Relaxed structures from a DFT study of Ti at the Σ9 (111)/(-1-15)[1-10] asymmetric tilt grain boundary in fcc Cu

They can include metastable forms and reference structures, such as a clean host or a free molecule. Learned potentials proposed many of the starting structures, and made any amorphous part.

A slab (Cu215Ti), relaxed in r2SCAN with the first 36 atoms held:
216
Lattice="7.5851 0 0 0 13.1378 0 0 0 36.36" pbc="T T F"
Cu 0.634 2.524 16.839
Cu 3.162 2.524 16.839
Cu 5.69 2.524 16.839
Cu 1.898 9.424 17.022
Cu 4.426 9.424 17.022
Cu 6.955 9.424 17.022
Cu 0.634 4.901 17.358
Cu 3.162 4.901 17.358
Cu 5.69 4.901 17.358
Cu 0.634 11.555 17.568
Cu 3.162 11.555 17.568
Cu 5.69 11.555 17.568
Cu 1.898 0.599 17.704
Cu 4.426 0.599 17.704
Cu 6.955 0.599 17.704
Cu 0.634 7.413 17.713
Cu 3.162 7.413 17.713
Cu 5.69 7.413 17.713
Cu 1.898 3.541 19.184
Cu 4.426 3.541 19.184
Cu 6.955 3.541 19.184
Cu 0.634 10.026 19.457
Cu 3.162 10.026 19.457
Cu 5.69 10.026 19.457
Cu 0.634 1.389 19.61
Cu 3.162 1.389 19.61
Cu 5.69 1.389 19.61
Cu 0.634 5.734 19.612
Cu 3.162 5.734 19.612
Cu 5.69 5.734 19.612
Cu 1.898 12.249 19.642
Cu 4.426 12.249 19.642
Cu 6.955 12.249 19.642
Cu 1.898 7.91 19.709
Cu 4.426 7.91 19.709
Cu 6.955 7.91 19.709
Cu 0.651 5.761 6.503
Cu 3.188 5.778 6.493
Cu 5.7 5.778 6.494
Cu 1.919 11.877 6.469
Cu 4.444 11.91 6.476
Cu 6.969 11.876 6.469
Cu 1.915 7.953 6.79
Cu 4.442 7.969 6.797
Cu 6.968 7.954 6.79
Cu 1.929 1.253 6.95
Cu 6.963 1.254 6.949
Cu 4.447 1.264 7.017
Cu 1.924 3.802 7.544
Cu 6.964 3.802 7.545
Cu 4.445 3.802 7.579
Cu 0.652 10.046 7.565
Cu 3.18 10.068 7.577
Cu 5.709 10.068 7.578
Cu 0.65 12.665 8.358
Cu 3.175 12.717 8.369
Cu 5.711 12.716 8.37
Cu 1.915 6.179 8.519
Cu 4.443 6.171 8.522
Cu 6.971 6.179 8.52
Ti 0.65 2.043 8.972
Cu 3.198 2.061 8.982
Cu 5.691 2.062 8.984
Cu 1.916 8.56 9.148
Cu 4.445 8.565 9.149
Cu 6.974 8.56 9.148
Cu 1.919 10.963 9.685
Cu 4.44 10.975 9.688
Cu 6.963 10.962 9.685
Cu 3.167 4.419 9.752
Cu 5.713 4.419 9.752
Cu 0.65 4.463 9.781
Cu 1.93 0.285 10.425
Cu 4.439 0.307 10.418
Cu 6.949 0.284 10.426
Cu 0.649 6.905 10.568
Cu 3.178 6.881 10.557
Cu 5.705 6.882 10.558
Cu 1.928 2.729 11.13
Cu 4.438 2.719 11.109
Cu 6.95 2.727 11.132
Cu 0.647 9.308 11.181
Cu 3.175 9.294 11.181
Cu 5.704 9.296 11.18
Cu 4.437 5.146 11.822
Cu 1.911 5.158 11.837
Cu 6.962 5.158 11.836
Cu 0.642 11.707 11.751
Cu 3.18 11.694 11.765
Cu 5.689 11.696 11.765
Cu 0.643 1.035 12.492
Cu 3.175 1.032 12.509
Cu 5.696 1.032 12.508
Cu 4.438 7.619 12.646
Cu 1.91 7.619 12.65
Cu 6.966 7.62 12.65
Cu 0.642 3.458 13.187
Cu 3.179 3.459 13.2
Cu 5.688 3.458 13.198
Cu 1.904 10.011 13.231
Cu 4.432 9.999 13.242
Cu 6.96 10.011 13.231
Cu 1.901 12.433 13.774
Cu 4.431 12.434 13.778
Cu 6.961 12.434 13.773
Cu 0.64 5.86 13.876
Cu 3.171 5.859 13.872
Cu 5.695 5.858 13.871
Cu 1.903 1.809 14.588
Cu 4.433 1.812 14.599
Cu 6.963 1.809 14.588
Cu 0.639 8.385 14.805
Cu 3.166 8.381 14.806
Cu 5.699 8.382 14.807
Cu 1.901 4.14 15.293
Cu 4.43 4.146 15.308
Cu 6.958 4.14 15.293
Cu 0.632 10.785 15.259
Cu 3.16 10.784 15.259
Cu 5.689 10.785 15.258
Cu 0.637 0.06 15.726
Cu 3.165 0.059 15.727
Cu 5.696 0.058 15.727
Cu 1.899 6.534 15.864
Cu 4.429 6.536 15.861
Cu 6.958 6.533 15.864
Cu 0.64 2.891 21.512
Cu 3.168 2.891 21.511
Cu 5.696 2.891 21.51
Cu 1.903 0.658 21.645
Cu 4.432 0.657 21.645
Cu 6.96 0.658 21.645
Cu 1.903 5.02 21.62
Cu 4.431 5.021 21.619
Cu 6.96 5.021 21.62
Cu 1.904 9.425 21.642
Cu 4.433 9.425 21.642
Cu 6.961 9.425 21.642
Cu 0.639 7.205 21.716
Cu 3.167 7.205 21.715
Cu 5.695 7.205 21.715
Cu 0.639 11.579 21.663
Cu 3.168 11.578 21.662
Cu 5.697 11.578 21.662
Cu 1.913 2.143 23.637
Cu 4.441 2.143 23.636
Cu 6.969 2.143 23.637
Cu 0.647 4.309 23.671
Cu 3.175 4.309 23.67
Cu 5.704 4.309 23.67
Cu 1.911 6.487 23.738
Cu 4.439 6.487 23.738
Cu 6.967 6.487 23.738
Cu 0.648 8.693 23.723
Cu 3.176 8.692 23.721
Cu 5.705 8.692 23.721
Cu 1.911 10.877 23.722
Cu 4.439 10.877 23.721
Cu 6.968 10.877 23.722
Cu 0.647 13.072 23.698
Cu 3.176 13.072 23.697
Cu 5.704 13.072 23.697
Cu 0.647 1.405 25.727
Cu 3.176 1.405 25.727
Cu 5.704 1.404 25.727
Cu 1.911 3.587 25.738
Cu 4.44 3.586 25.737
Cu 6.968 3.586 25.738
Cu 0.647 5.765 25.78
Cu 3.176 5.765 25.782
Cu 5.704 5.765 25.781
Cu 1.912 7.96 25.785
Cu 4.44 7.959 25.784
Cu 6.968 7.96 25.785
Cu 0.647 10.152 25.784
Cu 3.175 10.152 25.782
Cu 5.704 10.152 25.782
Cu 1.911 12.347 25.767
Cu 4.439 12.347 25.767
Cu 6.968 12.347 25.768
Cu 1.921 0.68 27.8
Cu 4.45 0.679 27.8
Cu 6.978 0.68 27.8
Cu 0.656 2.864 27.798
Cu 3.185 2.864 27.798
Cu 5.713 2.864 27.798
Cu 1.92 5.046 27.827
Cu 4.449 5.045 27.828
Cu 6.977 5.046 27.827
Cu 0.657 7.237 27.84
Cu 3.185 7.236 27.84
Cu 5.713 7.237 27.84
Cu 1.92 9.428 27.839
Cu 4.448 9.428 27.838
Cu 6.977 9.428 27.839
Cu 0.656 11.622 27.827
Cu 3.185 11.621 27.826
Cu 5.713 11.621 27.826
Cu 1.925 2.136 29.845
Cu 4.453 2.136 29.845
Cu 6.982 2.136 29.845
Cu 3.19 13.089 29.85
Cu 0.66 4.319 29.862
Cu 3.188 4.319 29.862
Cu 5.717 4.319 29.862
Cu 1.925 6.508 29.878
Cu 4.453 6.508 29.878
Cu 6.982 6.508 29.879
Cu 0.66 8.701 29.881
Cu 3.188 8.701 29.881
Cu 5.718 8.701 29.881
Cu 1.925 10.896 29.871
Cu 4.453 10.896 29.871
Cu 6.982 10.896 29.871
Cu 0.661 13.089 29.851
Cu 5.718 13.089 29.85

A slab (Cu215Ti), relaxed in r2SCAN with the first 36 atoms held:
216
Lattice="7.5851 0 0 0 13.1378 0 0 0 36.36" pbc="T T F"
Cu 0.634 2.524 16.839
Cu 3.162 2.524 16.839
Cu 5.69 2.524 16.839
Cu 1.898 9.424 17.022
Cu 4.426 9.424 17.022
Cu 6.955 9.424 17.022
Cu 0.634 4.901 17.358
Cu 3.162 4.901 17.358
Cu 5.69 4.901 17.358
Cu 0.634 11.555 17.568
Cu 3.162 11.555 17.568
Cu 5.69 11.555 17.568
Cu 1.898 0.599 17.704
Cu 4.426 0.599 17.704
Cu 6.955 0.599 17.704
Cu 0.634 7.413 17.713
Cu 3.162 7.413 17.713
Cu 5.69 7.413 17.713
Cu 1.898 3.541 19.184
Cu 4.426 3.541 19.184
Cu 6.955 3.541 19.184
Cu 0.634 10.026 19.457
Cu 3.162 10.026 19.457
Cu 5.69 10.026 19.457
Cu 0.634 1.389 19.61
Cu 3.162 1.389 19.61
Cu 5.69 1.389 19.61
Cu 0.634 5.734 19.612
Cu 3.162 5.734 19.612
Cu 5.69 5.734 19.612
Cu 1.898 12.249 19.642
Cu 4.426 12.249 19.642
Cu 6.955 12.249 19.642
Cu 1.898 7.91 19.709
Cu 4.426 7.91 19.709
Cu 6.955 7.91 19.709
Cu 0.641 5.703 6.389
Cu 3.183 5.697 6.389
Cu 5.705 5.721 6.516
Cu 1.914 11.887 6.482
Cu 4.446 11.894 6.49
Cu 6.966 11.892 6.49
Cu 1.903 8.021 6.656
Cu 4.408 7.909 6.81
Cu 6.981 7.91 6.81
Cu 1.916 1.228 7.03
Cu 4.449 1.253 7.034
Cu 6.969 1.252 7.035
Cu 1.911 3.752 7.566
Cu 4.436 3.771 7.593
Cu 6.974 3.769 7.593
Cu 5.706 10.032 7.564
Cu 0.643 10.068 7.574
Cu 3.183 10.068 7.573
Ti 1.914 6.249 8.403
Cu 0.645 12.707 8.385
Cu 3.182 12.707 8.384
Cu 5.706 12.7 8.392
Cu 4.463 6.131 8.527
Cu 6.952 6.131 8.526
Cu 0.651 2.046 9.003
Cu 3.176 2.047 9.003
Cu 5.706 2.05 9.003
Cu 4.44 8.543 9.146
Cu 6.979 8.54 9.146
Cu 1.917 8.628 9.153
Cu 1.911 11.01 9.701
Cu 4.438 10.959 9.684
Cu 6.969 10.958 9.684
Cu 0.645 4.412 9.765
Cu 3.176 4.414 9.765
Cu 5.703 4.396 9.784
Cu 1.912 0.319 10.427
Cu 4.441 0.304 10.425
Cu 6.968 0.304 10.424
Cu 0.64 6.897 10.575
Cu 3.188 6.899 10.574
Cu 5.706 6.881 10.571
Cu 1.91 2.72 11.11
Cu 4.441 2.7 11.12
Cu 6.963 2.7 11.12
Cu 0.645 9.304 11.187
Cu 3.177 9.306 11.188
Cu 5.705 9.294 11.178
Cu 4.435 5.146 11.831
Cu 6.966 5.146 11.831
Cu 1.909 5.156 11.821
Cu 0.641 11.707 11.755
Cu 3.172 11.709 11.757
Cu 5.699 11.706 11.752
Cu 0.644 1.032 12.506
Cu 3.169 1.032 12.507
Cu 5.699 1.022 12.517
Cu 1.909 7.625 12.658
Cu 4.446 7.626 12.67
Cu 6.959 7.625 12.668
Cu 0.644 3.453 13.182
Cu 3.169 3.452 13.181
Cu 5.699 3.451 13.182
Cu 1.904 10.015 13.237
Cu 4.434 10.011 13.236
Cu 6.959 10.011 13.235
Cu 1.901 12.437 13.776
Cu 4.428 12.431 13.777
Cu 6.962 12.431 13.777
Cu 0.641 5.855 13.87
Cu 3.168 5.855 13.869
Cu 5.697 5.853 13.868
Cu 1.904 1.813 14.597
Cu 4.432 1.81 14.594
Cu 6.961 1.81 14.593
Cu 0.64 8.384 14.81
Cu 3.169 8.383 14.808
Cu 5.698 8.39 14.83
Cu 1.901 4.142 15.292
Cu 4.43 4.14 15.293
Cu 6.957 4.139 15.293
Cu 0.634 10.786 15.261
Cu 3.159 10.786 15.261
Cu 5.689 10.789 15.257
Cu 0.638 0.06 15.727
Cu 3.166 0.059 15.727
Cu 5.694 0.059 15.728
Cu 1.901 6.534 15.862
Cu 4.43 6.531 15.861
Cu 6.957 6.531 15.861
Cu 0.64 2.891 21.511
Cu 3.168 2.891 21.511
Cu 5.696 2.891 21.511
Cu 1.903 0.658 21.645
Cu 4.432 0.657 21.645
Cu 6.96 0.658 21.645
Cu 1.903 5.021 21.62
Cu 4.431 5.021 21.62
Cu 6.96 5.021 21.62
Cu 1.904 9.425 21.642
Cu 4.432 9.425 21.643
Cu 6.961 9.425 21.643
Cu 0.639 7.205 21.715
Cu 3.167 7.205 21.715
Cu 5.695 7.205 21.714
Cu 0.639 11.578 21.662
Cu 3.167 11.578 21.663
Cu 5.696 11.578 21.662
Cu 1.912 2.143 23.637
Cu 4.441 2.143 23.637
Cu 6.969 2.143 23.637
Cu 0.647 4.309 23.67
Cu 3.175 4.309 23.671
Cu 5.703 4.309 23.671
Cu 1.91 6.488 23.739
Cu 4.438 6.487 23.737
Cu 6.967 6.487 23.737
Cu 0.648 8.693 23.722
Cu 3.176 8.692 23.722
Cu 5.704 8.692 23.722
Cu 1.911 10.877 23.722
Cu 4.439 10.877 23.721
Cu 6.968 10.877 23.722
Cu 0.647 13.072 23.698
Cu 3.175 13.072 23.698
Cu 5.704 13.072 23.698
Cu 0.647 1.405 25.726
Cu 3.176 1.405 25.727
Cu 5.704 1.405 25.727
Cu 1.911 3.586 25.738
Cu 4.439 3.586 25.738
Cu 6.968 3.586 25.738
Cu 0.646 5.765 25.781
Cu 3.175 5.765 25.781
Cu 5.703 5.765 25.781
Cu 1.911 7.96 25.786
Cu 4.439 7.96 25.785
Cu 6.968 7.96 25.785
Cu 0.646 10.152 25.783
Cu 3.175 10.152 25.783
Cu 5.703 10.152 25.782
Cu 1.911 12.347 25.767
Cu 4.439 12.347 25.767
Cu 6.968 12.347 25.767
Cu 1.921 0.679 27.8
Cu 4.449 0.68 27.8
Cu 6.978 0.68 27.8
Cu 0.656 2.864 27.798
Cu 3.184 2.864 27.798
Cu 5.713 2.864 27.798
Cu 1.92 5.046 27.827
Cu 4.449 5.046 27.827
Cu 6.977 5.046 27.827
Cu 0.656 7.237 27.84
Cu 3.185 7.237 27.84
Cu 5.713 7.237 27.84
Cu 1.92 9.428 27.839
Cu 4.448 9.428 27.84
Cu 6.977 9.428 27.84
Cu 0.656 11.621 27.827
Cu 3.185 11.621 27.826
Cu 5.713 11.621 27.826
Cu 1.925 2.137 29.845
Cu 4.453 2.137 29.845
Cu 6.981 2.136 29.845
Cu 0.66 4.319 29.862
Cu 3.188 4.319 29.862
Cu 5.716 4.319 29.863
Cu 1.925 6.508 29.879
Cu 4.453 6.508 29.879
Cu 6.981 6.508 29.878
Cu 0.66 8.701 29.881
Cu 3.188 8.701 29.881
Cu 5.717 8.702 29.881
Cu 1.925 10.896 29.871
Cu 4.453 10.896 29.871
Cu 6.981 10.896 29.871
Cu 0.661 13.089 29.851
Cu 3.19 13.089 29.85
Cu 5.718 13.089 29.85

A slab (Cu215Ti, net moment 1 μB), relaxed in r2SCAN with the first 36 atoms held:
216
Lattice="7.5851 0 0 0 13.1378 0 0 0 36.36" pbc="T T F"
Cu 0.634 2.524 16.839
Cu 3.162 2.524 16.839
Cu 5.69 2.524 16.839
Cu 1.898 9.424 17.022
Cu 4.426 9.424 17.022
Cu 6.955 9.424 17.022
Cu 0.634 4.901 17.358
Cu 3.162 4.901 17.358
Cu 5.69 4.901 17.358
Cu 0.634 11.555 17.568
Cu 3.162 11.555 17.568
Cu 5.69 11.555 17.568
Cu 1.898 0.599 17.704
Cu 4.426 0.599 17.704
Cu 6.955 0.599 17.704
Cu 0.634 7.413 17.713
Cu 3.162 7.413 17.713
Cu 5.69 7.413 17.713
Cu 1.898 3.541 19.184
Cu 4.426 3.541 19.184
Cu 6.955 3.541 19.184
Cu 0.634 10.026 19.457
Cu 3.162 10.026 19.457
Cu 5.69 10.026 19.457
Cu 0.634 1.389 19.61
Cu 3.162 1.389 19.61
Cu 5.69 1.389 19.61
Cu 0.634 5.734 19.612
Cu 3.162 5.734 19.612
Cu 5.69 5.734 19.612
Cu 1.898 12.249 19.642
Cu 4.426 12.249 19.642
Cu 6.955 12.249 19.642
Cu 1.898 7.91 19.709
Cu 4.426 7.91 19.709
Cu 6.955 7.91 19.709
Cu 0.651 5.727 6.537
Cu 3.18 5.727 6.537
Cu 5.708 5.727 6.537
Cu 1.917 11.898 6.501
Cu 4.445 11.898 6.501
Cu 6.974 11.898 6.501
Cu 1.913 7.931 6.806
Cu 4.442 7.931 6.806
Cu 6.97 7.931 6.806
Cu 1.919 1.252 7.048
Cu 4.447 1.252 7.047
Cu 6.975 1.252 7.047
Cu 1.914 3.77 7.613
Cu 4.442 3.77 7.613
Cu 6.971 3.77 7.613
Cu 0.653 10.05 7.574
Cu 3.182 10.05 7.574
Cu 5.71 10.05 7.574
Cu 0.652 12.704 8.398
Cu 3.181 12.704 8.398
Cu 5.709 12.704 8.398
Cu 1.916 6.164 8.546
Cu 4.444 6.164 8.546
Cu 6.972 6.164 8.546
Cu 0.651 2.051 9.014
Cu 3.18 2.051 9.014
Cu 5.708 2.051 9.014
Cu 1.918 8.555 9.154
Cu 4.446 8.556 9.154
Cu 6.974 8.555 9.154
Cu 1.914 10.964 9.688
Cu 4.442 10.964 9.689
Cu 6.97 10.964 9.688
Cu 0.648 4.417 9.777
Cu 3.177 4.418 9.777
Cu 5.705 4.418 9.777
Cu 1.913 0.306 10.43
Cu 4.441 0.306 10.431
Cu 6.969 0.306 10.43
Cu 0.649 6.886 10.575
Cu 3.178 6.886 10.575
Cu 5.706 6.886 10.575
Cu 1.91 2.713 11.117
Cu 4.438 2.713 11.117
Cu 6.966 2.713 11.117
Cu 0.647 9.298 11.184
Cu 3.175 9.298 11.184
Cu 5.704 9.298 11.184
Cu 1.908 5.148 11.834
Cu 4.436 5.148 11.835
Cu 6.964 5.148 11.834
Cu 0.642 11.706 11.753
Cu 3.171 11.706 11.753
Cu 5.699 11.706 11.753
Cu 0.642 1.031 12.51
Cu 3.171 1.031 12.511
Cu 5.699 1.031 12.511
Cu 1.908 7.621 12.657
Cu 4.437 7.622 12.658
Cu 6.965 7.621 12.657
Cu 0.641 3.452 13.185
Cu 3.169 3.452 13.186
Cu 5.697 3.452 13.186
Cu 1.904 10.011 13.233
Cu 4.432 10.012 13.233
Cu 6.961 10.011 13.233
Cu 1.901 12.432 13.775
Cu 4.43 12.433 13.775
Cu 6.959 12.432 13.775
Cu 0.639 5.856 13.872
Cu 3.168 5.856 13.872
Cu 5.696 5.856 13.872
Cu 1.903 1.812 14.595
Cu 4.432 1.812 14.596
Cu 6.961 1.812 14.596
Cu 0.64 8.385 14.808
Cu 3.168 8.385 14.809
Cu 5.697 8.386 14.809
Cu 1.901 4.141 15.294
Cu 4.429 4.142 15.294
Cu 6.958 4.141 15.294
Cu 0.632 10.785 15.259
Cu 3.16 10.786 15.259
Cu 5.689 10.786 15.259
Cu 0.638 0.058 15.727
Cu 3.166 0.059 15.726
Cu 5.694 0.059 15.726
Cu 1.9 6.534 15.862
Cu 4.429 6.535 15.861
Cu 6.957 6.534 15.862
Cu 0.639 2.892 21.509
Cu 3.167 2.892 21.51
Cu 5.696 2.893 21.51
Cu 1.903 0.659 21.645
Cu 4.431 0.658 21.643
Cu 6.96 0.659 21.645
Cu 1.903 5.023 21.621
Cu 4.431 5.021 21.62
Cu 6.96 5.023 21.621
Cu 1.903 9.425 21.642
Cu 4.432 9.425 21.643
Cu 6.961 9.425 21.642
Cu 0.639 7.206 21.717
Cu 3.167 7.206 21.717
Cu 5.695 7.205 21.716
Cu 0.639 11.579 21.663
Cu 3.166 11.578 21.66
Cu 5.698 11.578 21.661
Cu 1.913 2.145 23.637
Cu 4.441 2.145 23.636
Cu 6.97 2.145 23.636
Cu 0.648 4.309 23.668
Cu 3.175 4.312 23.671
Cu 5.705 4.312 23.67
Cu 1.911 6.491 23.741
Cu 4.439 6.488 23.74
Cu 6.968 6.49 23.742
Cu 0.648 8.694 23.726
Cu 3.177 8.694 23.723
Cu 5.705 8.694 23.723
Cu 1.911 10.879 23.722
Cu 4.441 10.882 23.713
Cu 6.971 10.879 23.722
Cu 0.648 13.075 23.698
Cu 3.175 13.074 23.696
Cu 5.706 13.074 23.695
Cu 0.648 1.407 25.728
Cu 3.175 1.407 25.726
Cu 5.705 1.408 25.726
Cu 1.913 3.588 25.736
Cu 4.44 3.592 25.736
Cu 6.968 3.588 25.736
Cu 0.648 5.767 25.779
Cu 3.176 5.77 25.787
Cu 5.704 5.77 25.787
Cu 1.913 7.963 25.788
Cu 4.441 7.962 25.789
Cu 6.967 7.962 25.788
Cu 0.648 10.153 25.786
Cu 3.177 10.158 25.774
Cu 5.704 10.158 25.774
Cu 1.911 12.348 25.767
Cu 6.969 12.348 25.768
Cu 4.44 12.352 25.759
Cu 1.918 0.677 27.801
Cu 4.448 0.683 27.8
Cu 6.978 0.678 27.8
Cu 0.655 2.863 27.798
Cu 3.183 2.866 27.796
Cu 5.712 2.866 27.796
Cu 1.919 5.042 27.823
Cu 6.977 5.042 27.823
Cu 4.448 5.055 27.835
Cu 3.185 7.244 27.849
Cu 5.714 7.244 27.85
Cu 4.448 9.44 27.826
Cu 0.656 11.618 27.83
Cu 3.188 11.629 27.819
Cu 5.707 11.627 27.819
Cu 0.657 7.245 27.857
Cu 1.917 9.429 27.856
Cu 6.98 9.43 27.856
Cu 1.923 2.14 29.844
Cu 4.452 2.14 29.85
Cu 6.981 2.139 29.844
Cu 0.66 4.315 29.867
Cu 3.196 4.3 29.867
Cu 5.708 4.299 29.866
Cu 1.949 6.469 29.89
Cu 4.453 6.502 29.905
Cu 6.957 6.468 29.891
Cu 3.214 8.702 29.896
Cu 5.69 8.701 29.896
Cu 1.946 10.944 29.883
Cu 4.453 10.906 29.88
Cu 6.959 10.944 29.882
Cu 0.66 13.1 29.859
Cu 3.198 13.113 29.853
Cu 5.707 13.114 29.853
Ti 0.66 8.705 30.078
